Relaxed point defects in PdSeS (P212121)

Each is one defect in a periodic cell, named by the atoms that it adds and removes. Nearby atoms may have rearranged, and its site needn't be the most stable one. Unless it was free, the lattice is the bulk crystal's, which may come from another functional.

One interstitial Se atom (Pd16S16Se17, charge -3, atomic moments summing to 0.8 μB), loosely relaxed in r2SCAN+rVV10:
49
Lattice="5.6209 -5.7301 -7.6481 5.6209 5.7301 -7.6481 5.6209 -5.7301 7.6481" pbc="T T T"
Se 11.93 -1.886 -12.125
Se 8.859 -0.524 -10.762
Se 7.788 -3.426 -8.62
Se 7.767 2.038 -8.46
Se 13.436 -3.595 -8.293
S 11.848 -0.786 -8.219
S 6.242 -0.738 -8.199
Pd 11.178 -2.939 -7.569
Pd 8.396 -0.139 -7.556
Se 10.537 -5.217 -7.022
Se 16.287 -5.175 -7.016
S 8.943 -2.341 -7.01
Se 7.928 -5.363 -5.748
Se 11.817 -7.827 -4.687
S 13.44 -4.932 -4.612
Se 11.734 -2.126 -4.632
Se 6.209 -2.058 -4.489
S 7.806 0.873 -4.513
Pd 14.073 -8.498 -3.937
Pd 11.261 -5.555 -3.93
Pd 5.633 0.218 -3.854
Pd 8.505 -8.501 -3.773
Pd 8.406 -2.639 -3.618
Pd 5.507 -5.457 -3.502
S 7.683 -4.804 -3.546
S 10.644 -3.446 -3.175
Se 3.373 -0.51 -3.224
S 5.016 2.374 -3.237
S 4.897 -3.284 -3.133
Se 9.053 -0.366 -3.092
Se 9.471 -6.57 -2.618
S 11.642 -0.782 -0.889
Se 7.9 -3.628 -0.679
S 6.285 -0.741 -0.743
Pd 2.733 -0.155 -0.64
Pd 5.61 -2.921 -0.194
Pd 11.175 -8.631 -0.069
Pd 11.174 -2.909 -0.044
Pd 8.406 -0.144 0.004
Pd 8.405 -5.878 0.098
S 3.416 -2.268 0.311
S 9.035 -8.032 0.721
Se 5.016 -5.101 0.681
S 9.037 -2.253 0.706
Se 10.65 -5.132 0.796
S 7.816 -4.911 3.042
Pd 8.387 -8.496 3.687
Pd 5.651 -5.57 3.71
S 5.08 -3.405 4.396

One interstitial S atom (Pd16S17Se16, charge +2), loosely relaxed in r2SCAN+rVV10:
49
Lattice="5.6209 -5.7301 -7.6481 5.6209 5.7301 -7.6481 5.6209 -5.7301 7.6481" pbc="T T T"
Se 11.838 -2.277 -12.141
Se 9.057 -0.648 -10.767
S 11.798 -0.576 -8.733
Se 7.631 -3.574 -8.485
Se 13.499 -3.509 -8.455
Se 7.694 2.264 -8.336
S 6.101 5.064 -8.132
Pd 11.146 -2.806 -8.011
Pd 8.274 -0.037 -7.84
Pd 13.952 -5.738 -7.579
S 8.89 -2.208 -7.28
Se 10.567 0.659 -7.334
Se 10.573 -5.002 -7.021
S 11.395 -1.574 -5.894
Se 11.932 -7.993 -4.595
Se 6.301 -2.185 -4.614
S 7.892 -5.081 -4.544
S 13.519 -5.066 -4.487
S 7.916 0.63 -4.501
Pd 11.333 -5.737 -3.878
Se 11.968 -2.208 -3.912
Pd 8.506 2.787 -3.925
Pd 5.732 -5.713 -3.818
Pd 2.971 -2.955 -3.754
Pd 8.512 -2.935 -3.842
Pd 5.745 0.037 -3.755
Pd 2.916 2.803 -3.748
Se 9.073 -6.431 -3.208
S 5.166 -3.524 -3.237
S 10.572 -3.721 -3.048
Se 3.54 -0.688 -2.973
Se 9.002 -0.657 -3.031
S 5.111 2.197 -3.007
Se 7.814 -3.421 -0.771
S 11.669 -6.366 -0.66
S 6.173 -0.613 -0.653
Pd 8.318 -5.721 -0.152
Pd 5.524 -2.766 -0.128
Pd 11.082 -8.538 -0.013
Pd 2.684 -0.031 0.016
Pd 11.101 -2.806 0.154
S 8.908 -7.862 0.604
S 3.362 -2.193 0.631
S 8.897 -2.179 0.74
Se 10.547 -10.751 0.83
Se 10.503 -5.085 0.755
S 7.886 -5.095 3.387
Pd 5.689 -5.637 4.129
S 5.054 -3.47 4.457

One interstitial S atom (Pd16S17Se16, charge -2), loosely relaxed in r2SCAN+rVV10:
49
Lattice="5.6209 -5.7301 -7.6481 5.6209 5.7301 -7.6481 5.6209 -5.7301 7.6481" pbc="T T T"
Se 11.908 -1.895 -12.068
Se 8.862 -0.513 -10.759
Se 7.78 -3.505 -8.581
Se 7.78 2.03 -8.454
Se 13.452 -3.593 -8.311
S 6.245 -0.771 -8.211
S 11.832 -0.782 -8.233
Pd 11.171 -2.942 -7.639
Pd 8.394 -0.158 -7.543
Se 10.54 -5.224 -7.107
S 8.952 -2.37 -7.021
Se 16.291 -5.187 -6.948
S 7.89 -5.343 -5.65
Se 11.813 -7.809 -4.683
S 13.436 -4.924 -4.601
Se 11.737 -2.124 -4.634
Se 6.207 -2.048 -4.497
S 7.808 0.885 -4.509
Pd 14.079 -8.482 -3.956
Pd 11.255 -5.542 -3.894
Pd 5.629 0.224 -3.869
Pd 8.504 -8.492 -3.752
S 7.696 -4.804 -3.709
Pd 8.405 -2.635 -3.643
Pd 5.518 -5.439 -3.491
Se 3.365 -0.495 -3.251
S 10.635 -3.427 -3.174
S 5.005 2.373 -3.233
S 4.903 -3.268 -3.126
Se 9.057 -0.365 -3.111
Se 9.479 -6.585 -2.575
S 6.283 -0.755 -0.765
S 11.716 -0.762 -0.826
Se 7.86 -3.634 -0.693
Pd 2.751 -0.147 -0.504
Pd 5.586 -2.909 -0.165
Pd 11.19 -2.917 -0.079
Pd 11.18 -8.66 -0.021
Pd 8.416 -0.141 -0.015
Pd 8.401 -5.88 0.079
S 3.384 -2.249 0.344
S 9.041 -2.267 0.646
S 9.021 -8.035 0.729
Se 5.014 -5.112 0.704
Se 10.654 -5.139 0.756
S 7.827 -4.897 3.011
Pd 8.393 -8.487 3.68
Pd 5.655 -5.557 3.681
S 5.086 -3.4 4.391

One interstitial S atom (Pd16S17Se16, charge -4), loosely relaxed in r2SCAN+rVV10:
49
Lattice="5.6209 -5.7301 -7.6481 5.6209 5.7301 -7.6481 5.6209 -5.7301 7.6481" pbc="T T T"
Se 11.803 -2.188 -12.104
Pd 8.483 -2.883 -11.355
S 10.667 -3.428 -10.613
Se 9.014 -0.598 -10.625
Se 7.694 2.344 -8.652
Se 13.423 -3.659 -8.387
S 11.714 -0.726 -8.404
Se 7.732 -3.658 -8.321
Pd 8.494 0.002 -8.146
S 6.2 5.033 -8.077
Pd 11.124 -2.914 -7.791
Pd 8.335 -5.856 -7.443
S 8.984 -2.22 -7.211
Se 10.619 -5.121 -6.911
Se 16.185 -5.108 -6.769
S 7.358 0.367 -5.994
Se 11.935 -2.204 -4.679
Se 11.893 -7.987 -4.577
S 13.542 -5.056 -4.511
S 7.801 -4.977 -4.538
Se 6.283 -2.065 -4.379
S 7.814 0.764 -4.101
Pd 11.34 -5.7 -3.967
Pd 8.465 -8.523 -3.821
Pd 2.898 -2.891 -3.806
Pd 8.543 -2.892 -3.803
Pd 5.685 -5.659 -3.714
S 10.744 -3.55 -3.355
Pd 5.659 0.127 -3.412
Se 9.093 -6.261 -3.187
S 5.081 -3.492 -3.097
Se 3.344 -0.619 -3.032
Se 9.499 -0.98 -2.578
S 11.547 -6.552 -0.944
Se 7.775 -3.491 -0.813
S 6.157 -0.723 -0.642
Pd 8.287 -5.825 -0.322
Pd 5.502 -2.876 -0.103
Pd 11.088 -2.849 -0.077
Pd 11.088 -8.629 -0.013
Pd 8.355 -0.161 0.069
Se 10.472 -5.185 0.439
S 8.916 -7.957 0.536
S 3.299 -2.38 0.634
Se 5.081 -5.123 0.7
S 8.92 -2.343 0.742
S 7.939 -5.024 3.146
Pd 5.734 -5.696 3.805
S 5.036 -3.564 4.422

One interstitial S atom (Pd16S17Se16, charge -1, atomic moments summing to 0.8 μB), loosely relaxed in r2SCAN+rVV10:
49
Lattice="5.6209 -5.7301 -7.6481 5.6209 5.7301 -7.6481 5.6209 -5.7301 7.6481" pbc="T T T"
Se 11.905 -1.932 -12.071
Se 8.893 -0.526 -10.772
Se 7.759 -3.502 -8.592
Se 7.756 2.051 -8.472
Se 13.433 -3.583 -8.33
S 6.187 -0.751 -8.233
S 11.816 -0.763 -8.218
Pd 11.149 -2.929 -7.669
Pd 8.365 -0.152 -7.619
Se 10.54 -5.214 -7.127
S 8.935 -2.348 -7.056
Se 16.265 -5.172 -6.972
Se 10.587 0.618 -6.943
S 7.906 -5.329 -5.678
Se 11.82 -7.799 -4.666
S 13.457 -4.929 -4.594
Se 11.777 -2.108 -4.629
Se 6.243 -2.088 -4.477
S 7.84 0.877 -4.491
Pd 14.083 -8.493 -3.952
Pd 11.288 -5.547 -3.86
Pd 5.664 0.199 -3.856
Pd 8.498 -8.483 -3.737
S 7.755 -4.853 -3.727
Pd 8.465 -2.671 -3.608
Pd 5.569 -5.499 -3.452
S 10.693 -3.409 -3.161
Se 3.395 -0.515 -3.24
S 5.012 2.342 -3.232
S 4.938 -3.308 -3.11
Se 9.078 -0.392 -3.109
Se 9.344 -6.451 -2.681
S 6.264 -0.762 -0.772
S 11.699 -0.757 -0.823
Se 7.842 -3.621 -0.654
Pd 2.736 -0.138 -0.508
Pd 5.559 -2.908 -0.15
Pd 11.169 -2.908 -0.063
Pd 11.157 -8.643 -0.045
Pd 8.394 -0.129 -0.029
Pd 8.378 -5.867 0.118
S 3.361 -2.247 0.348
S 9.007 -8.032 0.717
S 9.026 -2.246 0.666
Se 10.644 -5.131 0.777
S 7.85 -4.916 3.032
Pd 8.432 -8.496 3.691
Pd 5.679 -5.552 3.712
S 5.096 -3.414 4.389

One interstitial S atom (Pd16S17Se16, charge -3, atomic moments summing to 0.8 μB), loosely relaxed in r2SCAN+rVV10:
49
Lattice="5.6209 -5.7301 -7.6481 5.6209 5.7301 -7.6481 5.6209 -5.7301 7.6481" pbc="T T T"
Se 11.824 -2.135 -12.157
Se 8.995 -0.568 -10.852
S 10.552 -3.34 -10.731
Se 7.732 2.252 -8.568
Se 7.75 -3.728 -8.407
Se 13.457 -3.655 -8.366
S 11.85 -0.772 -8.409
Pd 8.328 -0.188 -8.194
S 6.216 4.945 -8.124
Pd 11.172 -2.949 -7.819
S 8.989 -2.293 -7.264
Se 10.54 0.519 -7.117
Se 10.637 -5.153 -6.958
Se 16.207 -5.147 -6.849
S 7.824 0.281 -5.676
Se 11.866 -2.155 -4.686
Se 11.779 -7.932 -4.63
S 13.466 -4.963 -4.602
S 7.801 -4.93 -4.538
Se 6.281 -1.956 -4.43
Pd 11.291 -5.636 -3.979
Pd 2.849 -2.834 -3.867
Pd 5.646 -5.597 -3.847
Pd 8.502 -2.843 -3.799
Pd 8.416 -8.452 -3.684
S 7.708 0.839 -3.726
Pd 5.54 0.207 -3.398
S 10.703 -3.468 -3.293
S 5.034 -3.445 -3.197
Se 9.066 -6.175 -3.139
Se 3.25 -0.583 -3.04
Se 9.502 -0.948 -2.61
S 11.641 -6.535 -0.865
Se 7.832 -3.612 -0.705
S 6.185 -0.787 -0.663
Pd 11.139 -8.673 -0.071
Pd 5.548 -2.958 -0.063
Pd 8.37 -5.893 -0.041
Pd 11.144 -2.945 0.026
Pd 8.37 -0.183 0.033
Pd 2.753 -0.177 0.142
S 8.991 -8.016 0.637
S 3.338 -2.389 0.635
Se 10.62 -5.23 0.663
S 8.974 -2.328 0.734
S 7.861 -5.002 3.079
Pd 5.668 -5.623 3.744
Pd 8.416 -2.836 3.737
S 5.024 -3.509 4.446

Pd in place of one Se atom (Pd17S16Se15, charge -2), relaxed in r2SCAN+rVV10:
48
Lattice="5.6209 -5.7301 -7.6481 5.6209 5.7301 -7.6481 5.6209 -5.7301 7.6481" pbc="T T T"
Se 11.987 -2.206 -12.186
Pd 8.645 -2.884 -11.391
Se 9.236 -0.599 -10.732
Se 7.72 -3.489 -8.371
Se 7.696 2.235 -8.394
Se 13.203 -3.491 -8.262
S 11.634 -0.684 -8.177
Pd 13.853 -5.746 -7.607
Pd 8.216 -0.002 -7.565
Pd 11.005 -2.785 -7.342
Se 16.134 -5.078 -6.925
Se 10.485 0.707 -6.86
Se 10.466 -5.109 -6.82
S 8.664 -2.165 -6.79
Pd 6.822 -2.402 -5.284
S 8.033 0.599 -4.563
S 8.01 -4.992 -4.46
Se 11.897 -2.248 -4.479
Se 11.977 -7.966 -4.437
S 13.563 -5.121 -4.447
Pd 5.838 0.01 -4.042
Pd 5.808 -5.635 -3.925
Pd 11.412 -5.717 -3.692
S 5.318 -3.328 -3.745
Pd 8.672 -2.94 -3.616
Se 3.673 -0.786 -3.26
S 5.192 2.138 -3.248
Se 9.13 -6.426 -3.089
S 10.856 -3.577 -2.999
Se 9.12 -0.641 -3.045
Se 7.65 -3.517 -0.76
S 11.687 -0.673 -0.657
S 11.674 -6.366 -0.645
S 6.046 -0.626 -0.623
Pd 11.04 -8.544 -0.067
Pd 8.228 -5.76 0.032
Pd 5.428 -2.794 -0.022
Pd 11.039 -2.817 -0.021
Pd 2.61 -0.016 0.017
S 3.254 -2.172 0.631
S 8.847 -2.195 0.612
S 8.883 -7.909 0.663
Se 10.494 -5.068 0.762
S 7.97 -5.06 3.306
Pd 8.619 -8.638 3.493
Pd 2.972 -2.954 3.786
Pd 5.814 -5.71 3.996
S 5.126 -3.56 4.537

Pd in place of one Se atom (Pd17S16Se15, charge -4), relaxed in r2SCAN+rVV10:
48
Lattice="5.6209 -5.7301 -7.6481 5.6209 5.7301 -7.6481 5.6209 -5.7301 7.6481" pbc="T T T"
Se 11.955 -2.161 -12.225
Pd 8.631 -2.876 -11.394
Se 9.202 -0.594 -10.73
Se 7.695 2.24 -8.417
Se 7.766 -3.457 -8.313
Se 13.27 -3.5 -8.335
S 6.085 -0.65 -8.27
S 11.635 -0.691 -8.194
Pd 8.24 -5.751 -7.599
Pd 8.225 0.013 -7.54
Pd 11.102 -2.792 -7.299
Se 16.138 -5.086 -6.944
Se 10.504 -5.117 -6.847
S 8.66 -2.145 -6.694
Pd 6.819 -2.528 -5.192
S 7.912 -4.893 -4.559
S 7.984 0.594 -4.596
Se 11.964 -7.993 -4.494
S 13.562 -5.12 -4.491
Se 11.849 -2.264 -4.473
Pd 5.768 0.008 -4.159
Pd 5.759 -5.611 -3.92
Pd 11.405 -5.735 -3.793
S 5.246 -3.336 -3.675
Pd 8.693 -2.997 -3.41
Se 3.645 -0.779 -3.269
S 5.187 2.165 -3.278
Se 9.123 -6.413 -3.151
Se 9.089 -0.636 -3.066
S 10.929 -3.646 -2.938
Se 7.689 -3.51 -0.844
S 11.706 -0.656 -0.687
S 6.07 -0.611 -0.709
Pd 5.444 -2.782 -0.101
Pd 11.076 -8.554 -0.022
Pd 8.257 -5.77 -0.032
Pd 11.066 -2.795 -0.007
Pd 8.27 -0.022 -0.037
S 8.903 -7.92 0.628
S 3.29 -2.174 0.616
S 8.851 -2.206 0.592
Se 4.908 -4.998 0.75
Se 10.507 -5.071 0.779
S 7.937 -5.046 3.304
Pd 8.575 -8.638 3.497
Pd 2.945 -2.94 3.706
Pd 5.769 -5.701 3.97
S 5.082 -3.545 4.499

Pd in place of one S atom (Pd17S15Se16, charge -4), loosely relaxed in r2SCAN+rVV10:
48
Lattice="5.6209 -5.7301 -7.6481 5.6209 5.7301 -7.6481 5.6209 -5.7301 7.6481" pbc="T T T"
Se 11.844 -2.231 -12.17
Pd 14.038 -2.932 -11.327
Se 8.932 -0.632 -10.845
Se 7.834 -3.481 -8.498
Se 13.457 -3.672 -8.362
S 6.209 -0.622 -8.348
Se 7.894 2.218 -8.319
S 6.137 5.118 -8.288
S 11.84 -0.669 -8.242
Pd 11.22 -2.882 -7.764
Pd 8.422 -0.086 -7.641
Se 10.767 -5.306 -7.44
Pd 14.197 -5.694 -7.176
S 9.048 -2.281 -7.072
Se 10.615 0.603 -6.893
Se 5.269 -4.951 -6.727
S 13.386 -5.072 -4.638
Se 6.227 -2.208 -4.504
Se 11.692 -2.218 -4.548
S 7.828 -5.096 -4.395
S 7.83 0.625 -4.331
Pd 14.021 -2.91 -3.988
Pd 11.223 -5.715 -3.875
Pd 5.615 -5.713 -3.813
Pd 5.611 0.036 -3.759
Pd 8.421 -2.947 -3.669
S 4.941 -3.544 -3.237
Se 3.328 -0.671 -3.167
S 4.953 2.207 -3.201
S 10.655 -3.581 -3.113
Se 9.027 -6.412 -3.021
Se 8.882 -0.694 -2.834
Pd 6.803 -0.682 -1.285
Se 7.751 -3.318 -0.543
Pd 2.774 -0.074 -0.313
Pd 11.24 -8.507 -0.067
Pd 8.372 -5.702 0.033
Pd 11.235 -2.809 -0.01
Pd 5.559 -2.726 0.388
S 9.043 -7.897 0.58
Se 10.652 -5.057 0.696
S 3.338 -2.071 0.689
S 9.137 -2.167 0.788
Se 6.138 -2.216 2.949
S 7.805 -5.063 3.089
Pd 8.421 -2.906 3.679
Pd 5.644 -5.698 3.943
S 5.027 -3.527 4.488

Se in place of one Pd atom (Pd15S16Se17, charge -2), loosely relaxed in r2SCAN+rVV10:
48
Lattice="5.6209 -5.7301 -7.6481 5.6209 5.7301 -7.6481 5.6209 -5.7301 7.6481" pbc="T T T"
Se 8.935 -0.733 -10.683
Se 7.804 -3.542 -8.437
Se 13.415 -3.533 -8.362
Se 7.717 2.164 -8.354
S 6.156 5.019 -8.363
S 6.167 -0.675 -8.314
S 11.815 -0.703 -8.106
Pd 11.168 -2.857 -7.595
Pd 8.341 -0.068 -7.612
S 8.975 -2.243 -7.037
Se 10.572 -5.121 -6.947
Se 10.565 0.635 -6.822
Se 6.408 -2.116 -4.767
Se 6.327 3.474 -4.691
Se 11.878 -7.948 -4.577
S 7.957 -4.968 -4.554
Se 11.896 -2.192 -4.612
S 7.94 0.711 -4.485
S 13.503 -5.081 -4.437
Pd 11.331 -5.672 -3.865
Pd 8.584 -2.853 -3.909
Pd 5.766 0.075 -3.921
Pd 2.903 2.812 -3.94
Pd 2.879 -2.898 -3.837
Se 5.533 -5.421 -3.564
S 5.118 2.235 -3.276
Se 9.074 -6.319 -3.196
S 10.732 -3.505 -3.228
Se 3.563 -0.675 -3.176
Se 9.104 -0.626 -3.124
S 4.689 -3.637 -2.577
Se 7.793 -3.573 -0.683
S 6.168 -0.71 -0.639
Pd 2.718 -0.076 -0.062
Pd 11.196 -8.559 -0.019
Pd 5.533 -2.867 0.002
Pd 8.35 -0.058 -0.013
Pd 8.366 -5.801 0.146
Pd 11.155 -2.832 0.06
S 3.326 -2.22 0.597
Se 10.626 -10.827 0.657
S 9.01 -7.979 0.676
Se 10.634 -5.105 0.75
S 8.951 -2.198 0.658
S 7.928 -5.1 3.137
Pd 5.738 -5.673 3.819
Pd 2.929 -2.88 3.779
S 5.095 -3.523 4.464

Se in place of one Pd atom (Pd15S16Se17, charge -1, atomic moments summing to 0.7 μB), loosely relaxed in r2SCAN+rVV10:
48
Lattice="5.6209 -5.7301 -7.6481 5.6209 5.7301 -7.6481 5.6209 -5.7301 7.6481" pbc="T T T"
Se 8.964 -0.672 -10.658
Se 7.805 -3.533 -8.43
Se 13.384 -3.529 -8.358
S 6.166 -0.678 -8.323
Se 7.754 2.172 -8.346
S 11.791 -0.708 -8.118
Pd 11.146 -2.86 -7.573
Pd 8.333 -0.067 -7.599
Se 16.231 -5.098 -7.045
S 8.946 -2.237 -7.006
Se 10.565 -5.125 -6.928
Se 10.564 0.648 -6.833
Se 6.346 -2.159 -4.67
Se 6.326 3.441 -4.679
Se 11.899 -7.945 -4.554
Se 11.898 -2.189 -4.573
S 7.982 -5.003 -4.547
S 7.924 0.687 -4.456
S 13.51 -5.07 -4.433
Pd 8.563 -2.879 -3.875
Pd 5.745 0.06 -3.86
Pd 2.913 2.842 -3.871
Pd 11.338 -5.678 -3.842
Pd 2.885 -2.893 -3.834
Se 5.595 -5.513 -3.673
Se 9.085 -6.347 -3.174
S 10.726 -3.512 -3.209
S 5.13 2.235 -3.226
Se 3.521 -0.656 -3.146
Se 9.101 -0.642 -3.102
S 4.854 -3.534 -2.771
Se 7.785 -3.571 -0.702
S 11.781 -0.712 -0.746
S 6.154 -0.697 -0.642
Pd 11.169 -8.566 -0.084
Pd 2.713 -0.07 -0.057
Pd 5.527 -2.859 -0.01
Pd 11.152 -2.836 -0.009
Pd 8.34 -0.062 -0.037
Pd 8.354 -5.803 0.105
S 9.004 -7.973 0.645
S 3.335 -2.207 0.612
S 8.965 -2.201 0.623
Se 10.616 -5.098 0.709
S 7.921 -5.055 3.17
Pd 5.731 -5.673 3.839
Pd 2.935 -2.898 3.782
S 5.097 -3.519 4.472

S in place of one Pd atom (Pd15S17Se16, charge -2), loosely relaxed in r2SCAN+rVV10:
48
Lattice="5.6209 -5.7301 -7.6481 5.6209 5.7301 -7.6481 5.6209 -5.7301 7.6481" pbc="T T T"
Se 11.911 -2.232 -12.293
Se 8.918 -0.747 -10.686
Se 7.797 -3.538 -8.44
Se 13.443 -3.531 -8.365
Se 7.731 2.192 -8.359
S 6.161 -0.664 -8.333
S 6.156 5.041 -8.332
S 11.843 -0.698 -8.159
Pd 8.352 -0.055 -7.661
Pd 11.188 -2.85 -7.646
S 8.999 -2.227 -7.081
Se 10.589 -5.104 -6.959
Se 10.579 0.635 -6.877
Se 6.39 -2.122 -4.829
Se 11.85 -7.969 -4.574
S 7.873 -4.98 -4.559
Se 11.881 -2.21 -4.591
S 7.924 0.71 -4.514
S 13.473 -5.103 -4.437
Pd 8.555 -2.869 -3.955
Pd 5.738 0.06 -3.973
Pd 11.291 -5.692 -3.877
Pd 2.882 -2.923 -3.854
S 5.378 -5.375 -3.492
S 5.094 2.195 -3.278
Se 9.019 -6.319 -3.222
S 10.688 -3.529 -3.239
Se 3.553 -0.693 -3.19
Se 9.071 -0.64 -3.15
S 4.758 -3.672 -2.685
Se 7.808 -3.56 -0.687
S 6.18 -0.702 -0.651
Pd 11.205 -8.546 0.01
Pd 5.547 -2.852 -0.004
Pd 2.727 -0.059 -0.044
Pd 8.361 -0.054 -0.005
Pd 8.376 -5.79 0.138
Pd 11.167 -2.817 0.065
S 3.341 -2.209 0.605
Se 10.628 -10.815 0.7
S 9.008 -7.966 0.686
Se 10.646 -5.091 0.743
S 8.965 -2.193 0.665
S 7.9 -5.112 3.148
Pd 8.501 -2.931 3.713
Pd 5.713 -5.688 3.827
Pd 2.893 -2.891 3.771
S 5.061 -3.536 4.465
